Relaxed structures from a DFT study of Hdmpd adsorbed on Ru(10-15)

They can include metastable forms and reference structures, such as a clean host or a free molecule. Learned potentials proposed many of the starting structures, and made any amorphous part.

A slab (C7H12Ru80), relaxed in rev-vdW-DF2 with the first 40 atoms held:
99
Lattice="12.5651 0 0 -1.1695 10.7792 0 0 0 25" pbc="T T F"
Ru 6.883 0.747 6
Ru 6.591 3.442 6
Ru 6.299 6.136 6
Ru 6.006 8.831 6
Ru 0.308 0.034 6.134
Ru 0.016 2.728 6.134
Ru -0.276 5.423 6.134
Ru -0.569 8.118 6.134
Ru 4.544 1.856 6.803
Ru 4.252 4.551 6.803
Ru 3.96 7.246 6.803
Ru 3.667 9.941 6.803
Ru 10.535 1.143 6.937
Ru 10.242 3.838 6.937
Ru 9.95 6.533 6.937
Ru 9.657 9.227 6.937
Ru 2.498 0.271 7.607
Ru 2.205 2.966 7.607
Ru 1.913 5.661 7.607
Ru 1.621 8.355 7.607
Ru 8.196 2.252 7.741
Ru 7.903 4.947 7.741
Ru 7.611 7.642 7.741
Ru 7.318 10.337 7.741
Ru 0.159 1.381 8.411
Ru -0.134 4.075 8.411
Ru -0.426 6.77 8.411
Ru -0.718 9.465 8.411
Ru 6.149 0.667 8.544
Ru 5.857 3.362 8.544
Ru 5.564 6.057 8.544
Ru 5.272 8.752 8.544
Ru 10.385 2.49 9.214
Ru 10.092 5.185 9.214
Ru 9.8 7.88 9.214
Ru 9.508 10.574 9.214
Ru 3.81 1.777 9.348
Ru 3.518 4.471 9.348
Ru 3.225 7.166 9.348
Ru 2.933 9.861 9.348
Ru 8.348 0.907 10.018
Ru 8.055 3.604 10.015
Ru 7.763 6.296 10.011
Ru 7.468 8.99 10.015
Ru 1.762 0.191 10.111
Ru 1.477 2.888 10.114
Ru 1.184 5.58 10.114
Ru 0.883 8.275 10.109
Ru 6 2.018 10.764
Ru 5.71 4.707 10.788
Ru 5.411 7.406 10.795
Ru 5.12 10.106 10.775
Ru 11.969 1.299 10.934
Ru 11.677 3.994 10.935
Ru 11.385 6.687 10.933
Ru 11.091 9.382 10.933
Ru 3.922 0.426 11.62
Ru 3.039 8.501 11.612
Ru 9.623 2.407 11.746
Ru 3.651 3.103 11.655
Ru 9.336 5.101 11.746
Ru 3.347 5.821 11.66
Ru 9.04 7.798 11.747
Ru 8.74 10.493 11.747
Ru 1.579 1.532 12.324
Ru 1.285 4.228 12.329
Ru 0.997 6.922 12.324
Ru 0.698 9.614 12.321
Ru 7.553 0.837 12.459
Ru 7.256 3.524 12.469
Ru 6.959 6.221 12.471
Ru 6.697 8.904 12.456
Ru 11.891 2.651 13.079
Ru 11.598 5.347 13.078
Ru 11.303 8.043 13.078
Ru 11.012 10.738 13.079
Ru 5.034 4.652 13.219
Ru 5.284 1.941 13.298
Ru 4.727 7.307 13.259
Ru 4.407 10.011 13.28
C 4.305 8.81 15.122
H 8.176 0.107 15.304
C 5.265 0.478 15.287
C 4.965 10.092 15.342
H 4.199 0.235 15.383
C 5.542 1.904 15.44
H 7.738 2.05 15.423
H 4.908 7.92 15.418
H 3.244 8.706 15.374
H 3.398 2.383 15.541
H 6.883 9.137 15.522
H 4.485 3.77 15.829
C 6.41 10.098 15.778
H 6.883 3.525 15.878
C 6.864 2.428 15.967
C 4.356 2.685 15.995
H 6.476 10.23 16.873
H 6.985 2.176 17.039
H 4.273 2.53 17.089

A slab (C7H12Ru80), relaxed in rev-vdW-DF2 with the first 40 atoms held:
99
Lattice="12.5651 0 0 -1.1695 10.7792 0 0 0 25" pbc="T T F"
Ru 6.883 0.747 6
Ru 6.591 3.442 6
Ru 6.299 6.136 6
Ru 6.006 8.831 6
Ru 0.308 0.034 6.134
Ru 0.016 2.728 6.134
Ru -0.276 5.423 6.134
Ru -0.569 8.118 6.134
Ru 4.544 1.856 6.803
Ru 4.252 4.551 6.803
Ru 3.96 7.246 6.803
Ru 3.667 9.941 6.803
Ru 10.535 1.143 6.937
Ru 10.242 3.838 6.937
Ru 9.95 6.533 6.937
Ru 9.657 9.227 6.937
Ru 2.498 0.271 7.607
Ru 2.205 2.966 7.607
Ru 1.913 5.661 7.607
Ru 1.621 8.355 7.607
Ru 8.196 2.252 7.741
Ru 7.903 4.947 7.741
Ru 7.611 7.642 7.741
Ru 7.318 10.337 7.741
Ru 0.159 1.381 8.411
Ru -0.134 4.075 8.411
Ru -0.426 6.77 8.411
Ru -0.718 9.465 8.411
Ru 6.149 0.667 8.544
Ru 5.857 3.362 8.544
Ru 5.564 6.057 8.544
Ru 5.272 8.752 8.544
Ru 10.385 2.49 9.214
Ru 10.092 5.185 9.214
Ru 9.8 7.88 9.214
Ru 9.508 10.574 9.214
Ru 3.81 1.777 9.348
Ru 3.518 4.471 9.348
Ru 3.225 7.166 9.348
Ru 2.933 9.861 9.348
Ru 8.348 0.907 10.01
Ru 8.056 3.604 10.011
Ru 7.765 6.295 10.011
Ru 7.469 8.986 10.008
Ru 1.765 0.185 10.114
Ru 1.477 2.884 10.118
Ru 1.18 5.576 10.119
Ru 0.889 8.274 10.119
Ru 6.001 2.014 10.795
Ru 5.714 4.712 10.795
Ru 5.419 7.404 10.797
Ru 5.127 10.098 10.794
Ru 11.973 1.314 10.936
Ru 11.677 3.988 10.949
Ru 11.094 9.389 10.919
Ru 11.38 6.696 10.956
Ru 3.927 0.427 11.649
Ru 3.633 3.122 11.647
Ru 3.342 5.815 11.645
Ru 3.049 8.508 11.645
Ru 9.623 2.406 11.73
Ru 9.341 5.101 11.738
Ru 9.057 7.806 11.722
Ru 8.746 10.488 11.706
Ru 1.607 1.536 12.31
Ru 1.275 4.221 12.33
Ru 0.996 6.92 12.325
Ru 0.713 9.598 12.32
Ru 7.547 0.821 12.473
Ru 7.258 3.512 12.472
Ru 6.968 6.209 12.474
Ru 6.669 8.904 12.475
Ru 11.896 2.645 13.121
Ru 11.601 5.323 13.098
Ru 11.011 10.763 13.129
Ru 5.322 1.942 13.232
Ru 5.031 4.636 13.23
Ru 4.74 7.33 13.232
Ru 11.346 8.047 13.151
Ru 4.446 10.026 13.229
C 11.568 1.065 14.967
H 10.489 0.935 15.104
H 9.582 9.434 15.053
C 10.677 9.408 15.108
H 9.194 7.199 15.221
C 11.285 10.723 15.248
H 11.937 2.054 15.324
C 11.208 8.068 15.304
H 0.876 10.381 15.374
H 10.498 6.009 15.46
H 0.814 8.367 15.513
H 1.529 1.269 15.653
C 10.165 7.036 15.711
C 1.257 0.217 15.825
H 0.234 6.745 15.902
C -0.015 7.815 15.969
H 10.012 7.06 16.808
H 1.258 0.033 16.913
H -0.061 8.081 17.043

A slab (C7H12Ru80), relaxed in rev-vdW-DF2 with the first 40 atoms held:
99
Lattice="12.5651 0 0 -1.1695 10.7792 0 0 0 25" pbc="T T F"
Ru 6.883 0.747 6
Ru 6.591 3.442 6
Ru 6.299 6.136 6
Ru 6.006 8.831 6
Ru 0.308 0.034 6.134
Ru 0.016 2.728 6.134
Ru -0.276 5.423 6.134
Ru -0.569 8.118 6.134
Ru 4.544 1.856 6.803
Ru 4.252 4.551 6.803
Ru 3.96 7.246 6.803
Ru 3.667 9.941 6.803
Ru 10.535 1.143 6.937
Ru 10.242 3.838 6.937
Ru 9.95 6.533 6.937
Ru 9.657 9.227 6.937
Ru 2.498 0.271 7.607
Ru 2.205 2.966 7.607
Ru 1.913 5.661 7.607
Ru 1.621 8.355 7.607
Ru 8.196 2.252 7.741
Ru 7.903 4.947 7.741
Ru 7.611 7.642 7.741
Ru 7.318 10.337 7.741
Ru 0.159 1.381 8.411
Ru -0.134 4.075 8.411
Ru -0.426 6.77 8.411
Ru -0.718 9.465 8.411
Ru 6.149 0.667 8.544
Ru 5.857 3.362 8.544
Ru 5.564 6.057 8.544
Ru 5.272 8.752 8.544
Ru 10.385 2.49 9.214
Ru 10.092 5.185 9.214
Ru 9.8 7.88 9.214
Ru 9.508 10.574 9.214
Ru 3.81 1.777 9.348
Ru 3.518 4.471 9.348
Ru 3.225 7.166 9.348
Ru 2.933 9.861 9.348
Ru 8.346 0.902 10.004
Ru 8.053 3.601 10.006
Ru 7.76 6.299 10.006
Ru 7.474 8.991 10.011
Ru 1.768 0.191 10.12
Ru 1.474 2.887 10.12
Ru 1.181 5.578 10.12
Ru 0.892 8.275 10.114
Ru 6.005 2.016 10.793
Ru 5.71 4.71 10.794
Ru 5.42 7.404 10.793
Ru 5.128 10.101 10.795
Ru 11.69 3.993 10.915
Ru 11.388 6.687 10.935
Ru 11.965 1.303 10.955
Ru 11.095 9.382 10.962
Ru 3.93 0.425 11.643
Ru 3.339 5.814 11.65
Ru 3.054 8.511 11.645
Ru 9.623 2.412 11.712
Ru 3.634 3.12 11.65
Ru 9.337 5.1 11.71
Ru 9.044 7.79 11.737
Ru 8.752 10.497 11.739
Ru 1.598 1.517 12.321
Ru 1.305 4.234 12.314
Ru 1.014 6.937 12.315
Ru 0.715 9.617 12.319
Ru 7.55 0.819 12.47
Ru 7.253 3.517 12.47
Ru 6.965 6.21 12.471
Ru 6.674 8.904 12.473
Ru 11.876 2.652 13.136
Ru 11.59 5.344 13.118
Ru 11.32 8.045 13.11
Ru 11.041 10.734 13.1
Ru 5.324 1.94 13.23
Ru 5.031 4.638 13.232
Ru 4.737 7.33 13.23
Ru 4.447 10.025 13.232
H 9.028 2.637 14.985
C 10.976 4.484 15.123
H 9.914 4.762 15.146
H -0.776 7.788 15.147
C -0.16 2.343 15.237
C 11.156 3.036 15.207
H 10.005 1.192 15.325
H 1.329 4.701 15.251
C 11.884 5.589 15.267
H 0.785 2.842 15.443
H 10.169 6.958 15.389
C 9.899 2.264 15.547
H 12.378 1.302 15.584
H 1.273 6.428 15.6
C 11.243 6.915 15.627
C 0.745 5.476 15.763
H 9.682 2.376 16.625
H 11.357 7.146 16.704
H 0.76 5.261 16.849

A slab (C7H12Ru80), relaxed in rev-vdW-DF2 with the first 40 atoms held:
99
Lattice="12.5651 0 0 -1.1695 10.7792 0 0 0 25" pbc="T T F"
Ru 6.883 0.747 6
Ru 6.591 3.442 6
Ru 6.299 6.136 6
Ru 6.006 8.831 6
Ru 0.308 0.034 6.134
Ru 0.016 2.728 6.134
Ru -0.276 5.423 6.134
Ru -0.569 8.118 6.134
Ru 4.544 1.856 6.803
Ru 4.252 4.551 6.803
Ru 3.96 7.246 6.803
Ru 3.667 9.941 6.803
Ru 10.535 1.143 6.937
Ru 10.242 3.838 6.937
Ru 9.95 6.533 6.937
Ru 9.657 9.227 6.937
Ru 2.498 0.271 7.607
Ru 2.205 2.966 7.607
Ru 1.913 5.661 7.607
Ru 1.621 8.355 7.607
Ru 8.196 2.252 7.741
Ru 7.903 4.947 7.741
Ru 7.611 7.642 7.741
Ru 7.318 10.337 7.741
Ru 0.159 1.381 8.411
Ru -0.134 4.075 8.411
Ru -0.426 6.77 8.411
Ru -0.718 9.465 8.411
Ru 6.149 0.667 8.544
Ru 5.857 3.362 8.544
Ru 5.564 6.057 8.544
Ru 5.272 8.752 8.544
Ru 10.385 2.49 9.214
Ru 10.092 5.185 9.214
Ru 9.8 7.88 9.214
Ru 9.508 10.574 9.214
Ru 3.81 1.777 9.348
Ru 3.518 4.471 9.348
Ru 3.225 7.166 9.348
Ru 2.933 9.861 9.348
Ru 8.347 0.906 10.005
Ru 8.056 3.603 10.008
Ru 7.767 6.295 10.012
Ru 7.472 8.987 10.006
Ru 1.763 0.192 10.112
Ru 1.472 2.884 10.119
Ru 1.181 5.578 10.121
Ru 0.891 8.274 10.117
Ru 6.003 2.015 10.792
Ru 5.711 4.709 10.793
Ru 5.418 7.404 10.794
Ru 5.127 10.101 10.793
Ru 11.978 1.308 10.932
Ru 11.677 3.99 10.953
Ru 11.386 6.692 10.953
Ru 11.095 9.377 10.951
Ru 3.931 0.425 11.645
Ru 3.631 3.122 11.645
Ru 3.339 5.815 11.646
Ru 3.054 8.505 11.642
Ru 9.641 2.412 11.713
Ru 9.339 5.101 11.739
Ru 9.043 7.799 11.737
Ru 8.754 10.5 11.713
Ru 1.591 1.529 12.32
Ru 1.282 4.22 12.331
Ru 0.998 6.928 12.326
Ru 0.744 9.616 12.312
Ru 7.546 0.82 12.468
Ru 7.253 3.517 12.469
Ru 6.963 6.21 12.473
Ru 6.673 8.904 12.468
Ru 11.587 5.376 13.099
Ru 11.334 8.057 13.122
Ru 11.027 10.709 13.137
Ru 5.324 1.942 13.228
Ru 11.922 2.659 13.157
Ru 5.027 4.635 13.229
Ru 4.739 7.331 13.231
Ru 4.45 10.025 13.229
H 9.253 2.102 14.787
H 9.345 0.101 14.901
C 11.349 9.665 15.061
C 12.03 1.298 15.189
C 11.351 2.579 15.243
C 10.345 10.712 15.158
H 9.548 3.754 15.327
H 10.994 8.639 15.312
H 8.766 9.258 15.27
H 0.53 1.355 15.444
H -0.201 9.859 15.417
C 9.858 2.708 15.473
C 8.922 10.325 15.482
H 11.795 4.684 15.616
H 0.649 3.611 15.782
C 12.13 3.68 15.95
H 9.603 2.42 16.511
H 8.724 10.5 16.555
H 11.942 3.637 17.041

A slab (C7H12Ru80), relaxed in rev-vdW-DF2 with the first 40 atoms held:
99
Lattice="12.5651 0 0 -1.1695 10.7792 0 0 0 25" pbc="T T F"
Ru 6.883 0.747 6
Ru 6.591 3.442 6
Ru 6.299 6.136 6
Ru 6.006 8.831 6
Ru 0.308 0.034 6.134
Ru 0.016 2.728 6.134
Ru -0.276 5.423 6.134
Ru -0.569 8.118 6.134
Ru 4.544 1.856 6.803
Ru 4.252 4.551 6.803
Ru 3.96 7.246 6.803
Ru 3.667 9.941 6.803
Ru 10.535 1.143 6.937
Ru 10.242 3.838 6.937
Ru 9.95 6.533 6.937
Ru 9.657 9.227 6.937
Ru 2.498 0.271 7.607
Ru 2.205 2.966 7.607
Ru 1.913 5.661 7.607
Ru 1.621 8.355 7.607
Ru 8.196 2.252 7.741
Ru 7.903 4.947 7.741
Ru 7.611 7.642 7.741
Ru 7.318 10.337 7.741
Ru 0.159 1.381 8.411
Ru -0.134 4.075 8.411
Ru -0.426 6.77 8.411
Ru -0.718 9.465 8.411
Ru 6.149 0.667 8.544
Ru 5.857 3.362 8.544
Ru 5.564 6.057 8.544
Ru 5.272 8.752 8.544
Ru 10.385 2.49 9.214
Ru 10.092 5.185 9.214
Ru 9.8 7.88 9.214
Ru 9.508 10.574 9.214
Ru 3.81 1.777 9.348
Ru 3.518 4.471 9.348
Ru 3.225 7.166 9.348
Ru 2.933 9.861 9.348
Ru 8.345 0.909 10.006
Ru 8.059 3.602 10.011
Ru 7.761 6.291 10.004
Ru 7.468 8.99 10.006
Ru 1.766 0.189 10.12
Ru 1.477 2.885 10.114
Ru 1.183 5.58 10.12
Ru 0.889 8.277 10.12
Ru 6.005 2.014 10.793
Ru 5.712 4.711 10.795
Ru 5.42 7.405 10.793
Ru 5.125 10.099 10.794
Ru 11.973 1.297 10.935
Ru 11.105 9.382 10.915
Ru 11.68 3.993 10.962
Ru 11.38 6.693 10.955
Ru 3.923 0.424 11.65
Ru 3.638 3.122 11.645
Ru 3.345 5.814 11.643
Ru 9.628 2.401 11.736
Ru 9.336 5.108 11.738
Ru 9.038 7.802 11.712
Ru 3.049 8.51 11.65
Ru 8.752 10.49 11.709
Ru 1.599 1.547 12.316
Ru 1.299 4.227 12.319
Ru 1.013 6.907 12.321
Ru 0.719 9.625 12.315
Ru 7.549 0.82 12.471
Ru 7.258 3.514 12.473
Ru 6.965 6.209 12.47
Ru 6.668 8.906 12.47
Ru 11.904 2.655 13.109
Ru 11.625 5.345 13.1
Ru 11.292 8.042 13.136
Ru 11.004 10.735 13.118
Ru 5.322 1.941 13.23
Ru 5.032 4.636 13.232
Ru 4.739 7.33 13.229
Ru 4.447 10.027 13.232
H 8.443 8.008 14.982
C 10.381 9.866 15.119
H 9.317 10.138 15.136
H -0.22 2.396 15.151
C -0.745 7.733 15.237
C 10.568 8.419 15.206
C 12.451 0.197 15.269
H 9.428 6.57 15.324
H 0.731 10.101 15.266
H 10.727 1.557 15.377
H 0.198 8.237 15.443
C 9.315 7.641 15.546
H 1.832 1.049 15.611
C 11.799 1.52 15.624
H 11.8 6.692 15.584
C 1.309 0.093 15.774
H 9.096 7.752 16.623
H 11.903 1.75 16.703
H 0.15 10.66 16.861
